Relaxed structures: Imm2 Cu2SnTe3(121) on P6/mmm LaZn5(0001)

2 cells of Cu2SnTe3(121) on 4 of LaZn5(0001), with [3-1-1] along [1-100]; the film is strained by −3.0% and −4.6% in the plane and +3.8% along its normal. The learned potential PET-MAD placed the film on the substrate, for up to three pairs of terminations. DFT then relaxed up to 6 Å on each side of the interface, with the rest of the substrate held and the rest of the film rigid, and the same atoms of each slab alone.

The interface (16 Cu, 12 La, 8 Sn, 24 Te and 60 Zn atoms), relaxed in r2SCAN+rVV10:
120
Lattice="0 9.3701 0 -10.8196 0 0 0 0 38.4" pbc="T T F"
Zn -9.467 2.348 6.632
Zn -6.767 2.34 6.633
Zn -4.057 2.348 6.632
Zn -1.357 2.34 6.633
Zn -5.41 4.683 6.634
Zn 0 4.683 6.634
Zn -9.471 7.025 6.633
Zn -6.762 7.034 6.632
Zn -4.062 7.025 6.633
Zn -1.352 7.034 6.632
Zn -8.115 9.368 6.634
Zn -2.705 9.368 6.634
La -10.818 0.001 8.723
La -5.409 0.001 8.723
La -8.113 4.686 8.723
La -2.704 4.686 8.723
Zn -8.117 1.562 8.799
Zn -2.707 1.562 8.799
Zn -5.409 3.123 8.798
Zn 0.001 3.123 8.798
Zn -5.412 6.247 8.799
Zn -0.002 6.247 8.799
Zn -8.114 7.808 8.798
Zn -2.704 7.808 8.798
Zn -8.114 0 10.844
Zn -2.705 0 10.844
Zn -9.467 2.344 10.846
Zn -6.761 2.341 10.845
Zn -4.057 2.344 10.846
Zn -1.351 2.341 10.845
Zn -5.41 4.685 10.844
Zn 0 4.685 10.844
Zn -9.466 7.026 10.845
Zn -6.762 7.029 10.846
Zn -4.056 7.026 10.845
Zn -1.352 7.029 10.846
La -10.81 0.02 12.891
Zn -2.672 1.571 12.929
Zn -5.427 3.133 12.93
La -8.176 4.665 12.877
La -2.66 4.676 12.914
Zn -5.433 6.228 12.905
Zn -8.156 7.801 12.933
Zn -2.652 7.819 12.944
Zn -8.116 1.567 12.963
Zn -10.807 3.093 13.015
Zn -0.008 6.285 13.021
La -5.407 9.363 12.976
Zn -2.52 0.081 14.95
Zn -4.013 2.407 14.934
Zn -6.937 6.786 14.892
Zn -3.989 6.899 14.861
Zn -8.422 0.021 14.976
Zn -6.841 2.509 15.008
Zn -5.444 4.664 15.045
Zn -10.756 4.645 15.125
Zn -9.512 6.988 15.108
Zn -9.452 2.375 15.206
Zn -1.289 2.398 15.188
Zn -1.346 7.038 15.206
Zn -5.466 6.724 16.83
Zn -7.867 7.933 16.901
Zn -3.142 8.044 16.891
Zn -5.358 2.263 17.043
La -3.002 4.734 16.987
Zn -7.726 1.297 17.056
Zn -2.829 1.518 17.069
La -7.91 4.646 17.294
Zn -0.107 6.028 17.278
La -10.741 9.367 17.258
Zn -0.245 3.316 17.452
La -5.784 8.89 18.987
Te -9.19 7.122 19.118
Te -9.197 2.242 19.203
Te -2.565 9.098 19.222
Te -5.43 5.533 19.253
Sn -4.124 2.452 19.522
Sn -1.748 4.698 19.739
Cu -7.201 6.667 20.894
Cu -2.605 2.816 21.575
Cu -9.066 3.14 21.753
Te -6.451 8.921 21.879
Te -0.527 4.229 22.108
Cu -4.132 8.31 22.5
Sn -10.561 8.572 22.489
Sn -4.993 3.843 22.654
Te -7.619 5.008 22.744
Te -2.292 0.591 22.792
Te -9.09 1.422 23.705
Te -3.617 6.183 23.727
Cu -6.815 0.453 24.234
Cu -1.357 5.225 24.318
Te -5.287 2.295 24.998
Te -10.646 7.102 24.951
Cu -2.943 1.348 25.069
Cu -8.353 6.033 25.069
Te -1.635 3.331 25.949
Te -7.045 8.016 25.949
Sn -9.956 2.239 26.274
Sn -4.546 6.924 26.274
Te -8.236 4.342 27.001
Te -2.827 9.027 27.001
Cu -5.977 3.268 27.221
Cu -0.567 7.953 27.221
Te -9.822 0.299 28.248
Te -4.412 4.984 28.248
Cu -2.058 3.927 28.386
Cu -7.468 8.612 28.386
Te -6.121 1.361 28.874
Te -0.712 6.047 28.874
Sn -3.605 0.515 29.704
Sn -9.015 5.2 29.704
Cu -10.368 1.921 30.086
Cu -4.959 6.606 30.086
Cu -7.841 2.166 30.405
Cu -2.431 6.851 30.405
Te -1.979 2.551 30.5
Te -7.389 7.236 30.5
Te -9.327 3.45 31.843
Te -3.917 8.136 31.843

The strained slab of Imm2 Cu2SnTe3(121) alone (16 Cu, 8 Sn and 24 Te atoms), relaxed in r2SCAN+rVV10:
48
Lattice="0 9.3701 0 -10.8196 0 0 0 0 25.6" pbc="T T F"
Te -8.887 2.228 6.54
Sn -0.51 5.516 6.684
Te -3.189 6.603 6.897
Te -4.425 4.019 7.483
Te -10.115 8.055 7.506
Sn -6.664 1.916 7.989
Cu -2.61 2.731 8.649
Cu -8.089 7.194 8.622
Cu -9.03 3.03 8.961
Cu -3.726 7.851 9.023
Te -6.153 8.676 9.018
Te -0.555 4.067 9.135
Te -2.566 0.563 9.911
Te -7.892 5.122 9.991
Sn -0.037 8.799 10.088
Sn -5.3 4.174 10.18
Te -8.979 1.382 10.953
Te -3.506 6.214 10.974
Cu -6.695 0.297 11.292
Cu -1.294 5.053 11.349
Te -5.33 2.231 12.209
Te -10.713 6.977 12.204
Cu -2.949 1.344 12.287
Cu -8.359 6.029 12.287
Te -1.642 3.328 13.167
Te -7.052 8.013 13.167
Sn -9.963 2.236 13.492
Sn -4.553 6.92 13.492
Te -8.243 4.339 14.22
Te -2.833 9.024 14.22
Cu -5.983 3.265 14.439
Cu -0.573 7.95 14.439
Te -9.828 0.296 15.466
Te -4.418 4.981 15.466
Cu -2.064 3.924 15.604
Cu -7.474 8.609 15.604
Te -6.128 1.358 16.092
Te -0.718 6.043 16.092
Sn -3.612 0.512 16.922
Sn -9.021 5.197 16.922
Cu -10.375 1.918 17.304
Cu -4.965 6.603 17.304
Cu -7.847 2.163 17.624
Cu -2.437 6.848 17.624
Te -1.986 2.547 17.718
Te -7.395 7.232 17.718
Te -9.333 3.447 19.061
Te -3.923 8.132 19.061

The interface (16 Cu, 12 La, 8 Sn, 24 Te and 60 Zn atoms), relaxed in r2SCAN+rVV10:
120
Lattice="0 9.3701 0 -10.8196 0 0 0 0 38.4" pbc="T T F"
La -5.409 0.002 7.186
La 0.001 0.002 7.186
Zn -8.111 1.568 7.179
Zn -2.701 1.568 7.179
Zn -5.41 3.121 7.175
Zn 0 3.121 7.175
La -8.114 4.687 7.186
La -2.704 4.687 7.186
Zn -10.816 6.253 7.179
Zn -5.406 6.253 7.179
Zn -8.115 7.806 7.175
Zn -2.705 7.806 7.175
Zn -8.124 0 9.264
Zn -2.714 0 9.264
Zn -9.471 2.341 9.266
Zn -6.762 2.342 9.269
Zn -4.061 2.341 9.266
Zn -1.352 2.342 9.269
Zn -5.419 4.685 9.264
Zn -0.009 4.685 9.264
Zn -9.467 7.027 9.269
Zn -6.766 7.026 9.266
Zn -4.057 7.027 9.269
Zn -1.356 7.026 9.266
La -5.41 0.002 11.371
La 0 0.002 11.371
Zn -8.117 1.559 11.362
Zn -2.708 1.559 11.362
Zn -10.818 3.123 11.361
Zn -5.408 3.123 11.361
La -8.115 4.687 11.371
La -2.705 4.687 11.371
Zn -5.412 6.244 11.362
Zn -0.003 6.244 11.362
Zn -8.113 7.808 11.361
Zn -2.704 7.808 11.361
Zn -4.05 2.345 13.424
Zn -5.429 4.685 13.448
Zn -4.056 7.024 13.432
Zn -2.695 0.03 13.451
Zn -9.464 2.342 13.48
Zn -6.769 2.325 13.487
Zn -1.336 2.374 13.464
Zn -10.792 4.67 13.495
Zn -9.479 7.016 13.458
Zn -6.771 7.039 13.476
Zn -1.342 7.009 13.45
Zn -8.142 9.365 13.498
Zn -2.679 1.683 15.528
Zn -5.258 3.115 15.503
La -8.017 4.649 15.472
Zn -5.377 6.328 15.522
Zn -2.778 7.829 15.466
La -0.082 9.338 15.495
La -5.416 9.362 15.531
Zn -8.214 1.54 15.608
Zn -0.027 3.133 15.635
La -2.7 4.782 15.559
Zn -10.731 6.16 15.599
Zn -8.18 7.74 15.61
Zn -2.925 0.057 17.484
Zn -6.601 2.227 17.527
Zn -5.106 4.81 17.503
Zn -1.455 7.064 17.468
Zn -4.041 2.318 17.63
Zn -8.115 9.287 17.599
Zn -9.632 7.03 17.728
Zn -9.67 2.283 17.824
Zn -6.716 7.106 17.764
Zn -1.511 2.44 17.874
Zn -0.045 4.658 17.932
Te -7.521 4.625 18.604
Zn -4.56 8.02 18.605
Te -0.582 9.262 18.754
Te -3.057 5.663 18.999
Te -7.97 1.363 19.778
Cu -0.219 3.123 19.907
Sn -4.945 2.331 20.178
Sn -8.735 7.16 20.219
Cu -6.138 7.182 20.377
Te -4.612 9.084 21.289
Te -9.883 4.797 21.468
Cu -7.676 3.709 21.989
Te -0.755 1.41 22.178
Sn -3.463 4.193 22.174
Cu -2.285 8.809 22.177
Te -6.011 5.555 22.365
Sn -9.328 9.089 22.377
Te -2.01 6.587 23.312
Te -7.408 1.669 23.384
Cu -5.057 0.711 23.674
Cu -10.585 5.521 23.799
Te -3.73 2.676 24.566
Te -9.105 7.386 24.606
Cu -1.347 1.751 24.654
Cu -6.756 6.436 24.654
Te -0.039 3.734 25.534
Te -5.449 8.419 25.534
Sn -8.36 2.642 25.859
Sn -2.95 7.327 25.859
Te -1.23 0.061 26.586
Te -6.64 4.746 26.586
Cu -4.38 3.671 26.806
Cu -9.79 8.356 26.806
Te -8.225 0.703 27.833
Te -2.816 5.388 27.833
Cu -0.462 4.33 27.971
Cu -5.871 9.015 27.971
Te -4.525 1.765 28.459
Te -9.935 6.45 28.459
Sn -2.009 0.918 29.289
Sn -7.419 5.603 29.289
Cu -8.772 2.324 29.671
Cu -3.362 7.009 29.671
Cu -6.244 2.57 29.991
Cu -0.834 7.255 29.991
Te -0.383 2.954 30.085
Te -5.793 7.639 30.085
Te -7.73 3.854 31.428
Te -2.32 8.539 31.428
